Relaxed structures: GaAs0.5Sb0.5/In0.4375Al0.5625As on In0.9375Ga0.0625P(001)

Each layer is strained to the substrate's lattice, and an alloy is one quasirandom cell.

Bulk GaAs0.5Sb0.5, strained in its (001) plane (8 As, 16 Ga and 8 Sb atoms), relaxed in r2SCAN+rVV10:
32
Lattice="8.283 0 0 0 8.283 0 0 0 11.7889" pbc="T T T"
Ga 8.176 4.034 0.739
Ga 8.276 0.095 0.84
Ga 4.261 4.142 0.845
Ga 4.141 0.006 0.942
As 2.036 0.037 2.265
As 6.242 0.027 2.263
Sb 2.044 4.118 2.255
As 6.254 4.11 2.267
Ga 6.31 6.216 3.592
Ga 6.221 2.061 3.683
Ga 1.96 6.323 3.683
Ga 2.068 1.972 3.777
As 4.174 2.029 5.102
As 8.256 2.041 5.105
Sb 4.164 6.239 5.114
As 8.246 6.248 5.102
Ga 8.277 4.142 6.425
Ga 8.188 0.007 6.529
Ga 4.141 4.021 6.525
Ga 4.249 0.107 6.631
As 6.252 0.044 8.046
Sb 2.045 0.035 8.062
Sb 2.035 4.101 8.054
Sb 6.243 4.113 8.053
Ga 6.216 6.329 9.464
Ga 6.316 1.967 9.578
Ga 2.075 6.208 9.578
Ga 1.954 2.067 9.692
Sb 4.17 2.041 11.103
As 8.239 2.031 11.111
Sb 4.182 6.247 11.102
Sb 8.249 6.237 11.095

A superlattice of the two layers (14 Al, 38 As, 24 Ga, 10 In and 10 Sb atoms), relaxed in r2SCAN:
96
Lattice="8.283 0 0 0 8.283 0 0 0 35.1798" pbc="T T T"
Ga 8.191 4.134 0.709
Ga 8.261 0.01 0.785
Ga 4.241 4.16 0.802
Ga 4.16 8.267 0.858
As 2.044 0.016 2.196
Sb 2.045 4.131 2.235
As 6.247 4.144 2.222
As 6.237 8.276 2.224
Ga 6.228 2.062 3.621
Ga 6.291 6.214 3.593
Ga 2.063 1.96 3.719
Ga 1.973 6.33 3.662
As 4.176 2.024 5.063
As 8.256 2.036 5.067
Sb 4.157 6.239 5.122
As 8.25 6.251 5.079
Ga 8.28 4.139 6.403
Ga 8.194 0.009 6.513
Ga 4.141 4.009 6.515
Ga 4.251 0.115 6.624
As 6.26 0.046 8.043
Sb 6.248 4.111 8.047
Sb 2.044 0.039 8.065
Sb 2.031 4.097 8.053
Ga 6.221 6.33 9.472
Ga 6.323 1.966 9.587
Ga 2.07 6.208 9.589
Ga 1.946 2.069 9.706
Sb 4.171 2.038 11.11
As 8.238 2.029 11.143
Sb 8.247 6.239 11.132
Sb 4.184 6.251 11.115
Ga 8.171 4.028 12.578
Ga 4.269 4.137 12.642
Ga 8.28 0.1 12.687
Ga 4.139 0.011 12.756
As 2.055 0.048 14.119
As 6.224 0.039 14.102
Sb 2.066 4.115 14.066
As 6.233 4.098 14.106
Ga 6.28 6.219 15.421
Ga 1.992 6.306 15.512
Ga 2.11 2.001 15.635
Ga 6.185 2.057 15.568
As 8.272 2.053 16.909
As 8.247 6.234 16.871
Sb 4.171 6.233 16.994
As 4.163 2.042 17.078
Al 4.158 4.063 18.51
In 8.261 4.153 18.46
In 8.237 8.275 18.504
Al 4.177 0.07 18.578
As 2.165 4.215 19.927
As 6.113 4.124 20.009
As 2.147 8.206 19.968
As 6.128 0.019 20.087
Al 6.18 2.097 21.443
Al 2.118 6.193 21.388
Al 6.165 6.188 21.399
In 2.099 2.086 21.464
As -0.001 6.11 22.71
As 4.142 6.207 22.842
As 8.167 2.17 22.874
As 4.259 2.073 22.975
Al 4.168 4.176 24.277
Al 8.246 4.187 24.275
Al 4.174 8.247 24.276
In 8.243 8.236 24.283
As 2.078 4.148 25.587
As 6.194 4.259 25.704
As 2.181 8.282 25.683
As 6.09 8.173 25.8
In 2.137 2.101 27.236
In 6.156 2.097 27.238
In 2.133 6.187 27.241
Al 6.16 6.191 27.241
As 8.18 6.205 28.61
As 0.006 2.077 28.729
As 4.258 6.187 28.824
As 4.145 2.088 28.944
Al 4.169 8.243 30.241
In 8.254 8.243 30.24
Al 4.176 4.175 30.285
In 8.241 4.181 30.261
As 2.163 4.266 31.693
As 2.172 8.158 31.677
As 6.111 4.147 31.819
As 6.107 8.274 31.766
Al 6.168 2.046 33.148
In 2.119 2.068 33.132
Al 2.103 6.215 33.184
Al 6.182 6.234 33.17
As 8.185 2.05 34.549
As 8.271 6.232 34.522
As 4.157 6.228 34.599
As 4.246 2.057 34.671
